Relaxed crystal structures

DyNiAl4 (Cmcm), relaxed in r2SCAN:
{"group": "Cmcm", "cell": {"a": 4.036, "b": 15.319, "c": 6.578}, "sites": [["Dy", "4c", 0, 0.3824, 0.25], ["Ni", "4c", 0, 0.7268, 0.25], ["Al", "4a", 0, 0, 0], ["Al", "4c", 0, 0.5772, 0.25], ["Al", "8f", 0, 0.1893, 0.0532]]}

DyNiGa4 (Cmcm), relaxed in r2SCAN:
{"group": "Cmcm", "cell": {"a": 4.057, "b": 15.12, "c": 6.53}, "sites": [["Dy", "4c", 0, 0.3812, 0.25], ["Ni", "4c", 0, 0.7244, 0.25], ["Ga", "4a", 0, 0, 0], ["Ga", "4c", 0, 0.5714, 0.25], ["Ga", "8f", 0, 0.1862, 0.0521]]}

KNiPb4 (I4/mcm), relaxed in r2SCAN:
{"group": "I4/mcm", "cell": {"a": 6.758, "c": 16.294}, "sites": [["K", "4c", 0, 0, 0], ["Ni", "4a", 0, 0, 0.25], ["Pb", "16l", 0.1708, 0.6708, 0.1678]]}

CsNiPb4 (I4/mcm), relaxed in r2SCAN:
{"group": "I4/mcm", "cell": {"a": 6.695, "c": 18.12}, "sites": [["Cs", "4c", 0, 0, 0], ["Ni", "4a", 0, 0, 0.25], ["Pb", "16l", 0.1768, 0.6768, 0.1739]]}

NiOsTe4 (P21/c), relaxed in r2SCAN:
{"group": "P2_1/c", "cell": {"a": 6.483, "b": 6.493, "c": 6.482, "beta": 90.51}, "sites": [["Ni", "2a", 0, 0, 0], ["Os", "2d", 0.5, 0, 0.5], ["Te", "4e", 0.3779, 0.3708, 0.3693], ["Te", "4e", 0.8713, 0.1253, 0.6225]]}

NiOsTe4 (P21/c), relaxed in PBEsol:
{"group": "P2_1/c", "cell": {"a": 6.329, "b": 6.407, "c": 6.374, "beta": 90.25}, "sites": [["Ni", "2a", 0, 0, 0], ["Os", "2d", 0.5, 0, 0.5], ["Te", "4e", 0.3684, 0.3702, 0.3692], ["Te", "4e", 0.8706, 0.1361, 0.6296]]}

DyNiSn4 (Cmmm), relaxed in r2SCAN:
{"group": "Cmmm", "cell": {"a": 4.356, "b": 29.143, "c": 4.392}, "sites": [["Dy", "4j", 0, 0.1905, 0.5], ["Ni", "4j", 0, 0.0541, 0.5], ["Sn", "2a", 0, 0, 0], ["Sn", "2c", 0.5, 0, 0.5], ["Sn", "4i", 0, 0.1072, 0], ["Sn", "4j", 0, 0.393, 0.5], ["Sn", "4i", 0, 0.2839, 0]]}

Mg4NiSi (Cmce), relaxed in r2SCAN:
{"group": "Cmce", "cell": {"a": 24.477, "b": 6.237, "c": 6.238}, "sites": [["Mg", "8f", 0, 0.1851, 0.3149], ["Mg", "16g", 0.1185, 0.2565, 0.2434], ["Mg", "8e", 0.25, 0.2507, 0.25], ["Ni", "8d", 0.0493, 0, 0], ["Si", "8d", 0.315, 0, 0]]}

Mg4NiGe (Cmce), relaxed in r2SCAN:
{"group": "Cmce", "cell": {"a": 71.399, "b": 6.262, "c": 6.262}, "sites": [["Mg", "8f", 0, 0.1754, 0.3245], ["Mg", "16g", 0.0367, 0.3238, 0.1762], ["Mg", "16g", 0.074, 0.1809, 0.3191], ["Mg", "16g", 0.1146, 0.2579, 0.2421], ["Mg", "16g", 0.16, 0.2504, 0.2497], ["Mg", "16g", 0.205, 0.25, 0.25], ["Mg", "8e", 0.25, 0.25, 0.25], ["Ni", "8d", 0.0182, 0, 0], ["Ni", "8d", 0.0551, 0, 0], ["Ni", "8d", 0.0906, 0, 0], ["Ge", "8d", 0.362, 0, 0], ["Ge", "8d", 0.1827, 0, 0], ["Ge", "8d", 0.2724, 0, 0]]}

Mg4NiGe (P4/nbm), relaxed in r2SCAN:
{"group": "P4/nbm", "origin": 1, "cell": {"a": 6.353, "c": 16.824}, "sites": [["Ni", "2a", 0, 0, 0], ["Ni", "4g", 0, 0, 0.152], ["Ge", "4g", 0, 0, 0.3078], ["Ge", "2d", 0, 0.5, 0.5], ["Mg", "8m", 0.1698, 0.6698, 0.0744], ["Mg", "8m", 0.3267, 0.8267, 0.2218], ["Mg", "8m", 0.2456, 0.7456, 0.4044]]}

Mg4NiSb (Cmce), relaxed in r2SCAN:
{"group": "Cmce", "cell": {"a": 22.511, "b": 6.659, "c": 6.661}, "sites": [["Mg", "8f", 0, 0.1654, 0.3347], ["Mg", "16g", 0.1014, 0.3399, 0.1601], ["Mg", "8e", 0.25, 0.2478, 0.25], ["Ni", "8d", 0.0547, 0, 0], ["Sb", "8d", 0.1744, 0, 0]]}

Mg4NiGe (Cmce), relaxed in r2SCAN:
{"group": "Cmce", "cell": {"a": 45.292, "b": 6.343, "c": 6.323}, "sites": [["Mg", "8f", 0, 0.1726, 0.3278], ["Mg", "16g", 0.056, 0.3284, 0.171], ["Mg", "16g", 0.1113, 0.1739, 0.3265], ["Mg", "16g", 0.1792, 0.2543, 0.2457], ["Mg", "8e", 0.25, 0.2502, 0.25], ["Ni", "8d", 0.0286, 0, 0], ["Ni", "8d", 0.0853, 0, 0], ["Ge", "8d", 0.1432, 0, 0], ["Ge", "8d", 0.2853, 0, 0]]}

Mg4NiGe (P4/nbm), relaxed in PBEsol:
{"group": "P4/nbm", "origin": 1, "cell": {"a": 6.356, "c": 16.715}, "sites": [["Ni", "2a", 0, 0, 0], ["Ni", "4g", 0, 0, 0.152], ["Ge", "4g", 0, 0, 0.3059], ["Ge", "2d", 0, 0.5, 0.5], ["Mg", "8m", 0.1705, 0.6705, 0.0747], ["Mg", "8m", 0.3304, 0.8304, 0.2224], ["Mg", "8m", 0.2449, 0.7449, 0.4039]]}
